Relaxed structures from a DFT study of CCHCHCC adsorbed on Ru(10-11)

They can include metastable forms and reference structures, such as a clean host or a free molecule. Learned potentials proposed many of the starting structures, and made any amorphous part.

A slab (C5H2Ru56), relaxed in rev-vdW-DF2 with the first 28 atoms held:
63
Lattice="9.7555 0 0 -4.8777 9.4871 0 0 0 22.5" pbc="T T F"
Ru 3.493 0 6
Ru 8.371 1.355 6
Ru 3.493 2.711 6
Ru -1.385 4.066 6
Ru 3.493 5.421 6
Ru -1.385 6.777 6
Ru 3.493 8.132 6
Ru 0.866 0 6.343
Ru 5.743 1.355 6.343
Ru 0.866 2.711 6.343
Ru 5.744 4.066 6.343
Ru 0.866 5.421 6.343
Ru 5.744 6.777 6.343
Ru 0.866 8.132 6.343
Ru 7.241 0 8.058
Ru 2.363 1.355 8.058
Ru 7.241 2.711 8.058
Ru 2.363 4.066 8.058
Ru -2.515 5.421 8.058
Ru 2.363 6.777 8.058
Ru -2.515 8.132 8.058
Ru 4.614 0 8.401
Ru -0.264 1.355 8.401
Ru 4.614 2.711 8.401
Ru -0.264 4.066 8.401
Ru 4.614 5.421 8.401
Ru -0.264 6.777 8.401
Ru 4.614 8.132 8.401
Ru 6.096 1.363 10.133
Ru 1.219 2.709 10.145
Ru 1.247 5.422 10.146
Ru 6.098 6.784 10.12
Ru -3.666 9.484 10.132
Ru 6.097 4.079 10.152
Ru 1.231 8.141 10.16
Ru 8.349 0.01 10.489
Ru 3.474 1.349 10.5
Ru 8.343 2.723 10.476
Ru 3.468 4.059 10.476
Ru -1.393 5.436 10.503
Ru 3.468 6.786 10.457
Ru -1.424 8.132 10.464
Ru 0.118 1.362 12.144
Ru 4.998 2.727 12.141
Ru 5.021 5.435 12.134
Ru 5.009 8.124 12.131
Ru 5.003 0.006 12.202
Ru 0.133 4.04 12.172
Ru 0.129 6.769 12.257
Ru 7.2 1.362 12.421
Ru 2.357 2.679 12.42
Ru 7.2 4.05 12.426
Ru 2.41 8.179 12.441
Ru 2.329 0.076 12.486
Ru 2.419 5.412 12.484
Ru -2.537 6.755 12.517
C -1.207 8.357 13.388
C 0.771 5.319 13.625
C -0.933 7.171 14.007
C 0.281 5.406 14.965
C -0.633 6.413 15.174
H 0.605 4.712 15.745
H -1.105 6.63 16.135

A slab (C5H2Ru56), relaxed in rev-vdW-DF2 with the first 28 atoms held:
63
Lattice="9.7555 0 0 -4.8777 9.4871 0 0 0 22.5" pbc="T T F"
Ru 3.493 0 6
Ru 8.371 1.355 6
Ru 3.493 2.711 6
Ru -1.385 4.066 6
Ru 3.493 5.421 6
Ru -1.385 6.777 6
Ru 3.493 8.132 6
Ru 0.866 0 6.343
Ru 5.743 1.355 6.343
Ru 0.866 2.711 6.343
Ru 5.744 4.066 6.343
Ru 0.866 5.421 6.343
Ru 5.744 6.777 6.343
Ru 0.866 8.132 6.343
Ru 7.241 0 8.058
Ru 2.363 1.355 8.058
Ru 7.241 2.711 8.058
Ru 2.363 4.066 8.058
Ru -2.515 5.421 8.058
Ru 2.363 6.777 8.058
Ru -2.515 8.132 8.058
Ru 4.614 0 8.401
Ru -0.264 1.355 8.401
Ru 4.614 2.711 8.401
Ru -0.264 4.066 8.401
Ru 4.614 5.421 8.401
Ru -0.264 6.777 8.401
Ru 4.614 8.132 8.401
Ru 6.1 1.357 10.133
Ru 1.235 5.428 10.133
Ru 6.108 6.786 10.123
Ru 1.213 0.008 10.155
Ru 1.232 2.702 10.161
Ru 6.112 4.072 10.153
Ru 1.21 8.133 10.156
Ru 3.477 1.349 10.494
Ru -1.383 2.718 10.477
Ru 3.467 4.067 10.453
Ru -1.379 5.436 10.485
Ru 3.481 6.785 10.472
Ru -1.41 8.144 10.487
Ru 3.468 9.477 10.492
Ru 5.011 0.014 12.145
Ru 0.111 1.331 12.145
Ru 4.994 8.132 12.139
Ru 5.026 2.726 12.16
Ru 0.126 4.048 12.158
Ru 5.021 5.396 12.204
Ru 0.082 6.806 12.229
Ru 7.213 1.366 12.418
Ru 7.248 4.059 12.419
Ru -2.58 6.778 12.416
Ru 2.357 8.173 12.422
Ru -2.551 9.46 12.432
Ru 2.409 5.446 12.499
Ru 2.397 2.629 12.577
C 3.805 4.134 13.344
C 0.565 5.594 13.687
C 1.224 4.476 14.017
C 3.334 3.381 14.481
C 1.926 3.427 14.7
H 3.982 2.736 15.082
H 1.427 2.798 15.439

A slab (C5H2Ru56), relaxed in rev-vdW-DF2 with the first 28 atoms held:
63
Lattice="9.7555 0 0 -4.8777 9.4871 0 0 0 22.5" pbc="T T F"
Ru 3.493 0 6
Ru 8.371 1.355 6
Ru 3.493 2.711 6
Ru -1.385 4.066 6
Ru 3.493 5.421 6
Ru -1.385 6.777 6
Ru 3.493 8.132 6
Ru 0.866 0 6.343
Ru 5.743 1.355 6.343
Ru 0.866 2.711 6.343
Ru 5.744 4.066 6.343
Ru 0.866 5.421 6.343
Ru 5.744 6.777 6.343
Ru 0.866 8.132 6.343
Ru 7.241 0 8.058
Ru 2.363 1.355 8.058
Ru 7.241 2.711 8.058
Ru 2.363 4.066 8.058
Ru -2.515 5.421 8.058
Ru 2.363 6.777 8.058
Ru -2.515 8.132 8.058
Ru 4.614 0 8.401
Ru -0.264 1.355 8.401
Ru 4.614 2.711 8.401
Ru -0.264 4.066 8.401
Ru 4.614 5.421 8.401
Ru -0.264 6.777 8.401
Ru 4.614 8.132 8.401
Ru 1.245 2.744 10.139
Ru 6.097 4.07 10.139
Ru 6.115 6.776 10.114
Ru 1.221 8.14 10.139
Ru -3.645 9.474 10.136
Ru 6.096 1.357 10.171
Ru 1.218 5.428 10.157
Ru 3.459 9.485 10.45
Ru 3.465 1.372 10.457
Ru 8.36 2.711 10.481
Ru 3.501 4.088 10.475
Ru -1.409 5.431 10.488
Ru 3.464 6.784 10.495
Ru -1.382 8.133 10.475
Ru 0.115 1.397 12.114
Ru 0.087 4.099 12.147
Ru 4.989 5.429 12.139
Ru 4.998 0.028 12.218
Ru 5.023 2.677 12.226
Ru 0.158 6.803 12.154
Ru 4.96 8.114 12.174
Ru 7.2 4.07 12.424
Ru 2.329 5.416 12.431
Ru -2.562 6.76 12.404
Ru 7.277 1.356 12.485
Ru 2.328 2.805 12.491
Ru 2.371 8.17 12.527
Ru -2.534 9.415 12.46
C 8.874 0.031 13.38
C 3.76 1.364 13.38
C 2.511 1.382 13.998
C 0.032 0.826 14.195
C 1.488 0.44 14.398
H -0.369 1.598 14.865
H -3.147 9.151 15.14

A slab (C5H2Ru56), relaxed in rev-vdW-DF2 with the first 28 atoms held:
63
Lattice="9.7555 0 0 -4.8777 9.4871 0 0 0 22.5" pbc="T T F"
Ru 3.493 0 6
Ru 8.371 1.355 6
Ru 3.493 2.711 6
Ru -1.385 4.066 6
Ru 3.493 5.421 6
Ru -1.385 6.777 6
Ru 3.493 8.132 6
Ru 0.866 0 6.343
Ru 5.743 1.355 6.343
Ru 0.866 2.711 6.343
Ru 5.744 4.066 6.343
Ru 0.866 5.421 6.343
Ru 5.744 6.777 6.343
Ru 0.866 8.132 6.343
Ru 7.241 0 8.058
Ru 2.363 1.355 8.058
Ru 7.241 2.711 8.058
Ru 2.363 4.066 8.058
Ru -2.515 5.421 8.058
Ru 2.363 6.777 8.058
Ru -2.515 8.132 8.058
Ru 4.614 0 8.401
Ru -0.264 1.355 8.401
Ru 4.614 2.711 8.401
Ru -0.264 4.066 8.401
Ru 4.614 5.421 8.401
Ru -0.264 6.777 8.401
Ru 4.614 8.132 8.401
Ru 6.102 1.363 10.137
Ru 1.239 2.715 10.127
Ru 6.116 4.052 10.142
Ru 1.22 8.146 10.123
Ru 1.212 0.003 10.154
Ru 1.225 5.428 10.158
Ru 6.111 6.793 10.174
Ru 8.354 0.016 10.489
Ru 3.466 1.351 10.488
Ru -1.381 2.704 10.462
Ru 3.497 4.072 10.491
Ru -1.424 5.422 10.462
Ru 3.482 6.783 10.465
Ru -1.397 8.135 10.501
Ru 5.004 0.01 12.144
Ru 0.119 1.366 12.144
Ru 4.969 2.69 12.218
Ru 0.169 4.092 12.201
Ru 4.978 5.45 12.165
Ru 0.151 6.782 12.197
Ru 4.969 8.166 12.152
Ru 2.322 0.024 12.427
Ru 7.233 1.312 12.42
Ru 2.314 2.713 12.424
Ru 2.372 5.448 12.414
Ru 2.327 8.143 12.416
Ru 7.269 3.984 12.532
Ru -2.529 6.851 12.529
C -0.9 5.461 13.364
C 5.531 4.004 13.591
C -2.08 5.361 14.034
C 5.318 5.167 14.389
C 6.533 5.962 14.613
H 4.424 5.327 14.998
H -3.166 6.726 15.393

A slab (C5H2Ru56), relaxed in rev-vdW-DF2 with the first 28 atoms held:
63
Lattice="9.7555 0 0 -4.8777 9.4871 0 0 0 22.5" pbc="T T F"
Ru 3.493 0 6
Ru 8.371 1.355 6
Ru 3.493 2.711 6
Ru -1.385 4.066 6
Ru 3.493 5.421 6
Ru -1.385 6.777 6
Ru 3.493 8.132 6
Ru 0.866 0 6.343
Ru 5.743 1.355 6.343
Ru 0.866 2.711 6.343
Ru 5.744 4.066 6.343
Ru 0.866 5.421 6.343
Ru 5.744 6.777 6.343
Ru 0.866 8.132 6.343
Ru 7.241 0 8.058
Ru 2.363 1.355 8.058
Ru 7.241 2.711 8.058
Ru 2.363 4.066 8.058
Ru -2.515 5.421 8.058
Ru 2.363 6.777 8.058
Ru -2.515 8.132 8.058
Ru 4.614 0 8.401
Ru -0.264 1.355 8.401
Ru 4.614 2.711 8.401
Ru -0.264 4.066 8.401
Ru 4.614 5.421 8.401
Ru -0.264 6.777 8.401
Ru 4.614 8.132 8.401
Ru 6.106 1.359 10.136
Ru 1.234 2.718 10.147
Ru 6.099 4.07 10.148
Ru 1.214 5.436 10.149
Ru 6.093 6.782 10.135
Ru 1.205 8.14 10.129
Ru 1.226 0.006 10.165
Ru 8.365 0.015 10.468
Ru 3.464 1.356 10.463
Ru -1.386 2.71 10.515
Ru 3.468 4.088 10.473
Ru -1.415 5.422 10.481
Ru 3.473 6.79 10.498
Ru -1.412 8.135 10.487
Ru 4.99 0.006 12.13
Ru 5.012 2.705 12.132
Ru 5.001 5.419 12.142
Ru 0.115 6.789 12.143
Ru 0.116 4.114 12.184
Ru 4.996 8.145 12.205
Ru 0.099 1.329 12.286
Ru 7.19 4.08 12.424
Ru 2.365 5.486 12.422
Ru -2.559 6.783 12.423
Ru -2.467 9.446 12.44
Ru 7.188 1.347 12.46
Ru 2.436 2.743 12.456
Ru 2.342 8.099 12.452
C 3.693 9.415 13.363
C 0.844 2.929 13.667
C 0.256 1.921 14.308
C 8.551 0.166 14.783
C -0.428 1.21 15.281
H 3.051 9.04 15.445
H -0.389 1.48 16.338
